Relaxed crystal structures

CsAu (Pm-3m), relaxed in r2SCAN+rVV10:
{"group": "Pm-3m", "cell": {"a": 4.19}, "sites": [["Cs", "1a", 0, 0, 0], ["Au", "1b", 0.5, 0.5, 0.5]]}

CsRb3AuCl3 (Pm-3m), relaxed in r2SCAN+rVV10:
{"group": "Pm-3m", "cell": {"a": 6.733}, "sites": [["Cs", "1a", 0, 0, 0], ["Au", "1b", 0.5, 0.5, 0.5], ["Rb", "3c", 0, 0.5, 0.5], ["Cl", "3d", 0.5, 0, 0]]}

CsRuCl3 (Pm-3m), relaxed in r2SCAN+rVV10:
{"group": "Pm-3m", "cell": {"a": 4.941}, "sites": [["Cs", "1a", 0, 0, 0], ["Ru", "1b", 0.5, 0.5, 0.5], ["Cl", "3c", 0, 0.5, 0.5]]}

CsZnCl3 (Pm-3m), relaxed in r2SCAN+rVV10:
{"group": "Pm-3m", "cell": {"a": 4.974}, "sites": [["Cs", "1a", 0, 0, 0], ["Zn", "1b", 0.5, 0.5, 0.5], ["Cl", "3c", 0, 0.5, 0.5]]}

CsBeCl3 (Pm-3m), relaxed in r2SCAN:
{"group": "Pm-3m", "cell": {"a": 4.817}, "sites": [["Cs", "1a", 0, 0, 0], ["Be", "1b", 0.5, 0.5, 0.5], ["Cl", "3c", 0, 0.5, 0.5]]}

CsMgCl3 (Pm-3m), relaxed in r2SCAN+rVV10:
{"group": "Pm-3m", "cell": {"a": 5.041}, "sites": [["Cs", "1a", 0, 0, 0], ["Mg", "1b", 0.5, 0.5, 0.5], ["Cl", "3c", 0, 0.5, 0.5]]}
